Relaxed structures from a DFT study of one W atom on free-standing monolayer 1T-SnS2 with one S vacancy in the upper face

They can include metastable forms and reference structures, such as a clean host or a free molecule. Learned potentials proposed many of the starting structures, and made any amorphous part.

A slab (S31Sn16W), relaxed in r2SCAN+rVV10:
48
Lattice="14.6204 0 0 -7.3102 12.6617 0 0 0 17" pbc="T T F"
S -5.515 11.434 6.674
S -0.207 2.339 6.872
S 3.781 2.16 6.998
S 7.289 8.209 6.978
S 5.478 5.229 7.192
S 9.185 5.195 7.235
S 1.839 5.324 7.22
S -3.653 8.421 7.177
S 3.636 8.443 7.215
S -0.014 8.484 7.241
S -1.729 11.649 7.205
S 5.49 11.689 7.213
S 7.392 2.079 7.291
S -1.892 5.335 7.254
S 1.852 11.641 7.315
S 11.138 2.015 7.509
Sn 1.682 1.036 7.577
Sn 7.277 10.343 8.155
Sn 3.642 4.221 8.618
Sn -0.063 4.271 8.642
Sn 5.43 7.341 8.632
Sn 9.139 7.344 8.598
Sn -3.656 10.563 8.57
Sn 5.524 1.052 8.675
Sn 7.318 4.193 8.701
Sn -1.83 7.422 8.716
Sn 1.812 7.415 8.707
Sn 0.021 10.556 8.747
Sn 3.68 10.568 8.737
Sn 10.977 4.205 8.795
Sn 9.227 1.043 8.853
Sn 13.072 1.012 9.096
S 8.904 9.685 9.919
S 5.613 9.501 9.995
S 5.395 3.14 10.131
S 3.652 6.309 10.139
S 7.297 6.359 10.088
S 3.499 0.035 10.185
W 1.4 0.899 10.187
S 1.769 3.122 10.208
S -0.012 6.387 10.166
S 10.897 6.427 10.166
S -1.861 9.513 10.153
S 1.835 9.487 10.198
S -0.011 12.654 10.221
S 9.108 3.196 10.254
S -1.829 3.345 10.306
S 3.702 12.602 10.326

A slab (S31Sn16W), relaxed in r2SCAN+rVV10:
48
Lattice="14.6204 0 0 -7.3102 12.6617 0 0 0 17" pbc="T T F"
S -5.208 11.662 6.703
S 5.21 11.66 6.702
S 7.311 8.323 7.004
S -1.755 11.659 7.144
S 1.759 11.659 7.146
S 7.311 2.176 7.223
S -3.644 8.441 7.22
S 0.001 8.432 7.241
S 3.645 8.441 7.221
S 0.002 2.154 7.31
S -1.821 5.274 7.342
S 1.822 5.275 7.342
S 5.455 5.263 7.258
S 9.168 5.262 7.258
S 3.552 2.089 7.375
S 11.07 2.089 7.375
Sn 7.311 10.746 7.467
Sn -3.607 10.654 8.518
Sn 3.611 10.653 8.52
Sn 5.464 7.395 8.617
Sn 9.158 7.393 8.615
Sn 5.486 1.098 8.684
Sn 9.136 1.097 8.685
Sn 7.311 4.254 8.705
Sn 0.001 10.574 8.664
Sn 0.002 4.186 8.823
Sn 3.622 4.204 8.806
Sn 11.001 4.204 8.806
Sn -1.807 7.4 8.752
Sn 1.81 7.4 8.752
Sn 1.705 0.934 8.87
Sn 12.917 0.934 8.868
S 7.311 0.045 10.12
S 7.311 6.506 10.111
S -1.855 9.551 10.105
S 1.856 9.551 10.106
S -5.59 9.846 10.069
S 5.59 9.844 10.071
W 7.312 11.338 10.054
S 5.52 3.217 10.2
S 9.103 3.217 10.2
S 0.001 6.354 10.239
S 3.706 6.412 10.195
S 10.917 6.412 10.195
S -3.502 12.602 10.165
S 3.505 12.603 10.166
S 1.828 3.159 10.298
S 12.796 3.157 10.298

A slab (S31Sn16W), relaxed in r2SCAN+rVV10:
48
Lattice="14.6204 0 0 -7.3102 12.6617 0 0 0 17" pbc="T T F"
W 8.76 9.635 6.246
S -5.263 11.683 6.816
S -4.031 8.601 7.052
S 7.283 8.265 7.25
S 10.807 2.155 7.379
S -0.137 2.265 7.363
S -1.687 11.594 7.414
S 7.246 2.102 7.518
S 9.114 5.154 7.493
S 3.549 2.073 7.584
S 1.839 5.305 7.565
S 5.433 5.301 7.59
S -1.86 5.386 7.58
S 0.005 8.369 7.583
S 3.71 8.506 7.638
S 1.955 11.572 7.559
S 5.9 11.531 8.058
Sn 12.638 1.194 8.66
Sn -3.701 10.63 8.787
Sn 0.012 10.539 8.944
Sn 5.458 1.021 8.971
Sn 9.083 1.041 8.979
Sn 0.017 4.188 8.962
Sn 3.633 4.167 9.037
Sn 7.278 4.206 8.985
Sn 10.901 4.245 8.978
Sn 9.077 7.398 8.978
Sn 1.717 0.984 9.075
Sn 1.86 7.386 9.059
Sn -1.68 7.273 9.23
Sn 5.424 7.379 9.153
Sn 3.699 10.574 9.166
S -1.957 9.472 10.318
S -5.569 9.705 10.327
S 11.001 0.108 10.438
S 12.777 3.071 10.363
S 9.123 3.151 10.445
S -3.513 12.527 10.444
S 0.017 12.626 10.439
S 5.482 3.136 10.468
S 1.769 3.179 10.497
S 3.627 6.273 10.538
S 7.279 6.322 10.486
S 10.965 6.308 10.486
S 1.746 9.502 10.502
Sn 7.086 11.266 10.513
S 0.067 6.234 10.583
S 5.277 9.371 10.754

A slab (S31Sn16W, net moment 2 μB), relaxed in r2SCAN+rVV10:
48
Lattice="14.6204 0 0 -7.3102 12.6617 0 0 0 17" pbc="T T F"
W -0.006 0.037 6.034
S 0.003 2.05 6.839
S -5.556 11.676 6.768
S 5.556 11.672 6.794
S 7.319 8.4 7.844
S 3.688 2.129 7.859
S 7.308 2.083 7.893
S 10.942 2.133 7.862
S -1.783 5.284 7.949
S 1.775 5.276 7.946
S 5.456 5.288 7.888
S 9.172 5.294 7.889
S 3.632 8.439 7.91
S 1.809 11.594 7.915
S -0.003 8.445 7.967
S -3.627 8.485 7.952
S -1.859 11.565 7.954
Sn 1.761 1.016 9.203
Sn 12.846 1.021 9.234
Sn 7.309 10.612 9.203
Sn 9.146 1.067 9.349
Sn 5.495 7.391 9.337
Sn 9.126 7.39 9.348
Sn 5.471 1.067 9.357
Sn 3.658 4.208 9.35
Sn 7.309 4.223 9.356
Sn 10.961 4.21 9.353
Sn -1.837 7.383 9.407
Sn 1.851 7.388 9.392
Sn 0.011 10.575 9.398
Sn 3.551 10.496 9.538
Sn 0.002 4.387 9.601
Sn -3.511 10.475 9.616
S 3.627 0.014 10.811
S 7.307 0.021 10.83
S 10.975 0.035 10.811
S 1.82 3.135 10.798
S 5.46 3.158 10.831
S 9.152 3.159 10.826
S 12.799 3.151 10.808
S 3.671 6.323 10.822
S 10.951 6.327 10.83
S 7.308 6.354 10.82
S 5.527 9.499 10.794
S 9.116 9.517 10.802
S 1.778 9.468 10.927
S 0.009 6.435 10.959
S -1.733 9.452 10.966

A slab (S31Sn16W), relaxed in r2SCAN+rVV10:
48
Lattice="14.6204 0 0 -7.3102 12.6617 0 0 0 17" pbc="T T F"
S -0.155 2.339 6.7
S -5.367 11.361 6.704
S 3.785 2.189 7.005
S -1.88 5.329 7.143
S -3.638 8.373 7.144
S 1.852 5.304 7.219
S 9.109 5.261 7.224
S 0.036 8.465 7.238
S -1.796 11.616 7.221
S 7.365 2.11 7.258
S 5.509 5.327 7.259
S 3.682 8.465 7.341
S 1.859 11.621 7.341
S 5.475 11.602 7.312
S 11.063 2.049 7.374
S 7.305 8.561 7.378
Sn 1.686 0.977 7.466
Sn -0.083 4.228 8.517
Sn -3.694 10.478 8.52
Sn 5.514 1.053 8.616
Sn 3.667 4.253 8.616
Sn 7.309 4.222 8.707
Sn 10.956 4.22 8.684
Sn -1.819 7.393 8.661
Sn 1.834 7.415 8.749
Sn 9.131 7.38 8.686
Sn 9.197 1.052 8.805
Sn 5.508 7.442 8.807
Sn 0.025 10.546 8.75
Sn 3.714 10.587 8.822
Sn 12.986 1.028 8.867
Sn 7.382 10.736 8.876
W 1.173 0.685 10.054
S 1.608 2.921 10.07
S 5.358 3.096 10.111
S -0.005 6.299 10.103
S 10.956 6.326 10.12
S -1.86 9.511 10.104
S -3.987 12.6 10.069
S 7.243 0.021 10.195
S 9.104 3.189 10.2
S -1.822 3.344 10.163
S 3.637 6.267 10.195
S 7.312 6.291 10.201
S -5.325 9.41 10.167
S 1.836 9.504 10.238
S 11.002 0.021 10.297
S 5.515 9.518 10.3

A slab (S31Sn16W, net moment 2 μB), relaxed in r2SCAN+rVV10:
48
Lattice="14.6204 0 0 -7.3102 12.6617 0 0 0 17" pbc="T T F"
Sn 1.935 1.363 5.971
S -5.742 11.613 6.822
S 3.92 2.262 7.297
S -0.062 2.099 7.402
S 7.616 2.207 7.505
S -1.691 11.6 7.468
S 5.45 11.575 7.505
S 1.803 5.273 7.605
S 0.005 8.41 7.63
S 5.553 5.28 7.671
S 3.738 8.391 7.658
S 1.921 11.636 7.65
S -1.781 5.223 7.82
S 9.24 5.301 7.818
S -3.674 8.442 7.87
S 7.381 8.444 7.95
S 11.173 2.061 7.955
W -7.042 12.643 8.349
Sn 5.733 1.091 8.611
Sn 3.63 4.18 9.023
Sn 0.052 10.54 9.033
Sn 7.361 4.204 9.149
Sn 1.874 7.401 9.088
Sn 3.764 10.546 9.053
Sn 9.207 1.024 9.188
Sn 5.491 7.302 9.209
Sn -1.785 7.412 9.211
Sn 11.018 4.214 9.323
Sn 0.106 4.27 9.268
Sn -3.659 10.639 9.297
Sn 9.193 7.331 9.394
Sn 12.717 1.055 9.713
Sn 7.351 10.27 9.702
S 1.619 0.455 9.969
S 7.214 0.026 10.438
S 5.431 2.911 10.355
S 1.911 3.239 10.534
S 1.89 9.519 10.509
S 3.668 6.251 10.568
S 0.075 6.401 10.636
S -1.694 9.539 10.612
S 9.119 3.105 10.681
S 7.275 6.181 10.722
S -1.721 3.288 10.848
S -3.569 6.294 10.775
S 5.346 9.39 10.783
S 3.534 12.544 10.805
S 9.153 9.263 11.029

A slab (S31Sn16W, net moment 4 μB), relaxed in r2SCAN+rVV10:
48
Lattice="14.6204 0 0 -7.3102 12.6617 0 0 0 17" pbc="T T F"
Sn 2.175 1.259 6.091
S 0.055 2.138 7.331
S 5.345 11.53 7.347
S -5.434 11.644 7.331
S 4.022 2.325 7.479
S 1.794 5.315 7.731
S -1.812 11.562 7.732
S -0.019 8.433 7.798
S 3.683 8.407 7.801
S 1.81 11.652 7.802
S 7.354 2.105 7.858
S -1.857 5.24 7.91
S 5.499 5.319 7.857
S 9.138 5.277 7.924
S -3.702 8.437 7.909
S 11.025 2.098 8.021
S 7.328 8.502 8.018
W 7.187 12.593 7.965
Sn 5.382 1.006 9.221
Sn 3.56 4.161 9.219
Sn 1.825 7.381 9.24
Sn 3.622 10.534 9.217
Sn -0.008 10.555 9.241
Sn 7.259 4.193 9.343
Sn 0.058 4.257 9.319
Sn -1.822 7.392 9.318
Sn -3.597 10.587 9.319
Sn 9.078 1.06 9.354
Sn 10.928 4.234 9.418
Sn 5.455 7.336 9.351
Sn 9.129 7.35 9.417
Sn 12.688 1.129 9.672
Sn 7.319 10.426 9.67
S 3.547 0.014 10.526
S 1.784 3.069 10.526
S 5.39 3.115 10.699
S 3.604 6.295 10.725
S 1.833 9.501 10.693
S -0.06 12.638 10.727
S 9.095 3.154 10.849
S 7.276 6.303 10.847
S 0.011 6.361 10.752
S -1.799 9.494 10.752
S -1.796 3.245 10.909
S -3.644 6.34 10.852
S -5.401 9.487 10.908
S 5.374 9.48 10.852
S 3.585 12.579 10.854

A slab (S31Sn16W), relaxed in r2SCAN+rVV10:
48
Lattice="14.6204 0 0 -7.3102 12.6617 0 0 0 17" pbc="T T F"
S 3.781 2.157 6.534
S -0.01 2.14 6.65
S 5.499 5.162 6.621
S 3.582 8.363 6.582
S -5.576 11.59 6.595
S 5.547 11.584 6.632
S 7.389 2.066 6.7
S 1.814 5.236 6.676
S 9.194 5.167 6.682
S -1.85 5.252 6.745
S -3.71 8.391 6.719
S -0.062 8.424 6.686
S 7.257 8.428 6.667
S -1.784 11.604 6.667
S 1.756 11.622 6.664
S 11.079 2.04 6.808
W 7.301 10.46 7.643
Sn 1.964 1.15 7.848
Sn 3.598 10.527 8.024
Sn 5.541 1.045 8.135
Sn 3.663 4.198 8.108
Sn 5.416 7.235 8.052
Sn 9.147 7.237 8.107
Sn 1.806 7.37 8.102
Sn -3.639 10.609 8.124
Sn 9.191 1.014 8.219
Sn 11.004 4.149 8.233
Sn -0.005 4.213 8.173
Sn 7.343 4.161 8.153
Sn -1.845 7.379 8.193
Sn -0.008 10.526 8.162
Sn 12.9 0.965 8.295
S 5.658 9.592 9.269
S 8.822 9.874 9.401
S 1.836 3.065 9.545
S 3.598 0.124 9.561
S 5.486 3.15 9.587
S 0.017 6.33 9.629
S 3.641 6.266 9.596
S 7.329 6.285 9.601
S -1.851 9.511 9.628
S 1.829 9.465 9.576
S -0.005 12.635 9.642
S 9.152 3.126 9.67
S -1.774 3.177 9.714
S 10.935 6.331 9.666
S 3.641 12.561 9.712
Sn 6.942 11.517 10.466

A slab (S31Sn16W, net moment 2 μB), relaxed in r2SCAN+rVV10:
48
Lattice="14.6204 0 0 -7.3102 12.6617 0 0 0 17" pbc="T T F"
S 0 2.14 6.742
S -5.459 11.594 6.742
S 5.453 11.594 6.744
S -1.919 5.289 7.202
S 1.915 5.289 7.202
S -3.691 8.359 7.202
S -0.002 8.442 7.172
S 3.687 8.36 7.202
S -1.775 11.679 7.202
S 1.772 11.678 7.202
S 7.308 2.12 7.28
S 5.488 5.273 7.28
S 9.128 5.273 7.28
W 14.618 0.001 7.43
S 3.617 2.091 7.363
S 10.999 2.091 7.363
S 7.308 8.484 7.363
Sn -0.002 4.233 8.588
Sn -1.826 7.389 8.648
Sn 1.822 7.389 8.648
Sn -3.647 10.547 8.588
Sn -0.002 10.548 8.648
Sn 3.643 10.547 8.589
Sn 5.515 1.063 8.748
Sn 9.101 1.063 8.748
Sn 3.676 4.248 8.748
Sn 10.94 4.249 8.748
Sn 5.469 7.353 8.748
Sn 9.147 7.353 8.748
Sn 7.308 4.222 8.785
Sn 1.962 1.134 9.011
Sn 12.655 1.135 9.012
Sn 7.308 10.395 9.012
S -0.002 6.335 10.092
S -1.827 9.496 10.092
S 1.823 9.496 10.092
S 5.459 3.154 10.236
S 9.157 3.154 10.236
S -3.635 6.345 10.194
S 3.631 6.344 10.194
S 7.308 6.357 10.236
S -0.002 12.638 10.194
S -1.824 3.24 10.258
S 1.82 3.239 10.257
S -5.419 9.466 10.258
S 5.414 9.466 10.257
S -3.597 12.621 10.257
S 3.593 12.621 10.257

A slab (S31Sn16W), relaxed in r2SCAN+rVV10:
48
Lattice="14.6204 0 0 -7.3102 12.6617 0 0 0 17" pbc="T T F"
S 10.858 2.2 6.534
S 0.059 2.04 6.595
S 7.397 2.184 6.623
S -1.725 11.586 6.585
S -5.497 11.673 6.634
S 3.69 2.075 6.668
S -1.85 5.319 6.668
S 1.895 5.257 6.719
S 5.544 5.381 6.684
S 9.133 5.369 6.7
S -3.635 8.373 6.666
S 0.043 8.4 6.688
S 3.684 8.438 6.745
S 1.867 11.618 6.678
S 5.462 11.589 6.652
S 7.312 8.578 6.811
W 1.909 1.094 7.642
Sn 12.64 1.133 7.847
Sn -3.607 10.515 8.027
Sn 5.644 1.076 8.056
Sn 9.151 1.077 8.109
Sn -0.061 4.21 8.124
Sn 3.775 4.306 8.11
Sn 10.942 4.281 8.135
Sn 0.023 10.544 8.104
Sn 7.342 4.282 8.155
Sn -1.804 7.395 8.164
Sn 1.839 7.378 8.194
Sn 5.522 7.459 8.234
Sn 9.145 7.455 8.219
Sn 3.663 10.554 8.173
Sn 7.333 10.692 8.299
S 3.481 0.106 9.27
S 1.659 2.71 9.399
S 11.048 0.062 9.545
S 7.372 0.023 9.598
S 12.711 3.058 9.561
S 5.511 3.207 9.604
S 9.147 3.179 9.588
S -3.632 6.343 9.643
S -0.003 6.306 9.63
S -1.803 9.516 9.579
S 1.818 9.515 9.63
S 3.668 6.309 9.668
S 7.335 6.367 9.671
S -5.39 9.534 9.714
S 5.443 9.539 9.716
Sn 1.171 0.265 10.466

A slab (S31Sn16W), relaxed in r2SCAN+rVV10:
48
Lattice="14.6204 0 0 -7.3102 12.6617 0 0 0 17" pbc="T T F"
S 10.816 2.198 6.555
S -0.135 2.073 6.687
S 7.128 2.15 6.742
S 9.012 5.414 6.742
S 5.447 11.741 6.684
S -1.867 5.327 6.769
S 1.858 5.318 6.814
S 3.632 8.392 6.813
S -0.018 8.45 6.822
S 1.762 11.614 6.768
S 3.535 2.087 6.945
S 5.427 5.307 6.851
S -3.686 8.464 6.898
S 7.27 8.557 6.944
S -5.415 11.568 6.885
S -1.864 11.621 6.898
W 12.571 1.181 7.543
Sn 8.95 1.075 8.067
Sn 10.852 4.375 8.067
Sn 0.058 4.212 8.236
Sn 7.252 4.254 8.247
Sn 3.69 10.504 8.234
Sn -1.835 7.402 8.303
Sn 1.807 7.397 8.296
Sn -0.019 10.549 8.302
Sn 1.748 1.005 8.443
Sn 5.4 1.059 8.355
Sn 3.622 4.229 8.357
Sn 5.458 7.409 8.356
Sn 9.093 7.456 8.356
Sn -3.671 10.56 8.39
Sn 7.313 10.647 8.44
S 11.349 0.147 9.365
S 12.856 2.756 9.365
S 9.217 3.12 9.572
S 7.363 0.052 9.741
S -0.029 6.318 9.733
S 10.945 6.26 9.742
S 1.823 9.527 9.732
S 5.507 3.18 9.781
S 3.636 6.342 9.788
S 7.309 6.303 9.78
S -1.813 9.488 9.803
S 1.829 3.29 9.88
S 5.376 9.434 9.878
S -5.45 9.481 9.893
S -3.623 12.64 9.893
Sn 13.844 0.449 10.445

A slab (S31Sn16W), relaxed in r2SCAN+rVV10:
48
Lattice="14.6204 0 0 -7.3102 12.6617 0 0 0 17" pbc="T T F"
S 3.715 2.146 6.546
S 10.897 2.146 6.546
S -0.004 2.118 6.567
S 7.306 2.087 6.644
S -1.844 5.247 6.642
S 1.835 5.247 6.642
S 5.478 5.203 6.64
S 9.134 5.204 6.64
S -3.665 8.371 6.613
S -0.004 8.423 6.633
S 3.657 8.37 6.613
S -5.578 11.596 6.583
S -1.767 11.615 6.603
S 1.758 11.615 6.603
S 5.569 11.596 6.583
S 7.305 8.443 6.724
W 7.306 10.504 7.664
Sn 1.931 1.109 7.905
Sn 12.681 1.109 7.904
Sn -3.609 10.555 8.011
Sn 3.6 10.555 8.011
Sn 5.498 1.032 8.11
Sn 9.114 1.032 8.109
Sn -0.004 4.225 8.087
Sn 3.658 4.198 8.104
Sn 7.306 4.171 8.136
Sn 10.953 4.198 8.103
Sn 5.465 7.261 8.135
Sn 9.147 7.261 8.134
Sn -1.839 7.38 8.088
Sn 1.83 7.38 8.088
Sn -0.004 10.523 8.107
S 5.667 9.678 9.307
S 8.945 9.678 9.307
S 3.599 0.04 9.543
S 11.013 0.04 9.543
S 1.796 3.074 9.524
S 12.816 3.074 9.524
S 5.456 3.12 9.577
S 9.156 3.12 9.577
S 7.306 6.219 9.644
S -0.005 6.32 9.562
S 3.625 6.271 9.603
S 10.986 6.271 9.603
S -1.837 9.495 9.553
S 1.828 9.495 9.553
S -0.004 12.631 9.588
Sn 7.306 11.366 10.454

A slab (S31Sn16W, net moment 2 μB), relaxed in r2SCAN+rVV10:
48
Lattice="14.6204 0 0 -7.3102 12.6617 0 0 0 17" pbc="T T F"
S 7.876 9.715 5.162
W 7.69 10.48 7.126
S 6.113 11.932 7.217
S -5.017 11.539 7.666
S 3.753 2.386 8.28
S -1.779 11.676 8.417
S 7.321 2.269 8.532
S -3.612 8.425 8.511
S 1.732 11.848 8.524
S 9.151 5.429 8.599
S 3.687 8.391 8.639
S -0.001 8.53 8.589
S 7.251 8.774 8.613
S 10.975 2.244 8.714
S 1.658 5.387 8.702
S 5.431 5.514 8.665
S -1.771 5.297 8.754
Sn 1.653 1.159 9.218
Sn 5.399 1.18 9.829
Sn -3.602 10.611 9.837
Sn 3.547 4.287 9.996
Sn 7.232 4.34 10.023
Sn 0.029 10.72 9.976
Sn 3.741 10.808 9.978
Sn 9.059 1.191 10.099
Sn -1.82 7.526 10.082
Sn 9.21 7.455 10.08
Sn 1.825 7.573 10.084
Sn 10.913 4.318 10.156
Sn 5.273 7.443 10.341
Sn 12.672 1.16 10.388
Sn -0.048 4.537 10.465
Sn 7.144 10.751 10.472
S 3.308 0.136 10.99
S 1.706 3.078 11.337
S 7.106 0.157 11.432
S 5.338 3.208 11.423
S -5.353 9.58 11.407
S -1.846 9.689 11.43
S 1.874 9.72 11.444
S 9.002 3.335 11.545
S 7.311 6.479 11.485
S 3.492 6.313 11.64
S -3.66 6.46 11.572
S -1.9 3.403 11.747
S -0.017 6.654 11.706
S 10.708 0.296 11.752
S 5.528 9.395 11.838

A slab (S31Sn16W), relaxed in r2SCAN+rVV10:
48
Lattice="14.6204 0 0 -7.3102 12.6617 0 0 0 17" pbc="T T F"
Sn 2.112 1.221 6.074
S 4.047 2.34 7.334
S 0.137 2.025 7.525
S -5.493 11.772 7.523
S 1.865 5.336 7.684
S -1.758 11.612 7.683
S 7.445 2.12 7.786
S -1.896 5.308 7.756
S 5.553 5.389 7.789
S -3.663 8.37 7.757
S 0.011 8.449 7.782
S 9.15 5.286 7.851
S 3.685 8.454 7.897
S 1.852 11.629 7.896
S 11.108 2.053 7.981
S 7.329 8.597 7.982
S 5.41 11.566 7.959
Sn 5.478 1.047 9.027
Sn 3.639 4.221 9.033
Sn -0.065 4.235 9.142
Sn -3.678 10.492 9.143
W 1.102 0.638 9.197
Sn -1.829 7.388 9.237
Sn 7.304 4.22 9.253
Sn 10.962 4.218 9.342
Sn 1.831 7.388 9.261
Sn 9.132 7.389 9.343
Sn 0.001 10.557 9.26
Sn 9.158 1.058 9.368
Sn 5.494 7.404 9.369
Sn 3.655 10.554 9.389
Sn 12.84 1.013 9.568
Sn 7.294 10.617 9.569
S 3.134 0.053 10.263
S 1.611 2.694 10.264
S 5.306 3.064 10.556
S 7.17 0.024 10.696
S 3.603 6.2 10.699
S 0.011 6.307 10.667
S -1.844 9.521 10.667
S 9.072 3.175 10.788
S -1.858 3.29 10.825
S -3.64 6.342 10.752
S 7.284 6.273 10.79
S -5.393 9.411 10.826
S 1.793 9.479 10.774
S 5.462 9.485 10.926
S 3.633 12.653 10.925

A slab (S31Sn16W, net moment 2 μB), relaxed in r2SCAN+rVV10:
48
Lattice="14.6204 0 0 -7.3102 12.6617 0 0 0 17" pbc="T T F"
Sn 2.269 1.283 6.034
S 0.008 2.037 7.049
S -5.535 11.631 7.088
S 5.403 11.554 7.195
S 4.018 2.321 7.53
S 3.698 8.285 7.785
S 1.712 11.725 7.784
W 7.195 12.596 7.835
S 7.355 2.113 7.919
S 1.739 5.306 7.859
S 5.503 5.318 7.92
S -0.021 8.432 7.897
S -1.848 11.522 7.856
S 11.029 2.147 8.029
S -1.797 5.237 8.044
S 9.177 5.303 7.982
S -3.677 8.491 8.043
S 7.368 8.488 8.037
Sn 3.685 10.571 9.115
Sn 5.396 1.007 9.283
Sn 3.564 4.173 9.283
Sn 1.882 7.424 9.298
Sn 0.056 10.585 9.298
Sn 9.104 1.058 9.393
Sn 7.262 4.197 9.399
Sn -1.796 7.409 9.439
Sn 5.465 7.359 9.396
Sn 10.929 4.236 9.485
Sn 9.129 7.354 9.486
Sn 12.717 1.139 9.626
Sn 0.071 4.391 9.582
Sn -3.479 10.537 9.574
Sn 7.336 10.451 9.641
S 3.482 0.04 10.537
S 1.765 2.991 10.527
S 1.922 9.555 10.696
S 5.367 3.103 10.761
S 3.615 6.291 10.794
S -0.053 12.653 10.793
S 10.932 0.013 10.874
S 9.099 3.158 10.898
S -3.629 6.35 10.932
S 7.282 6.304 10.9
S 0.059 6.467 10.927
S -1.687 9.488 10.922
S 5.467 9.46 10.882
S -1.779 3.225 10.965
S -5.406 9.515 10.966
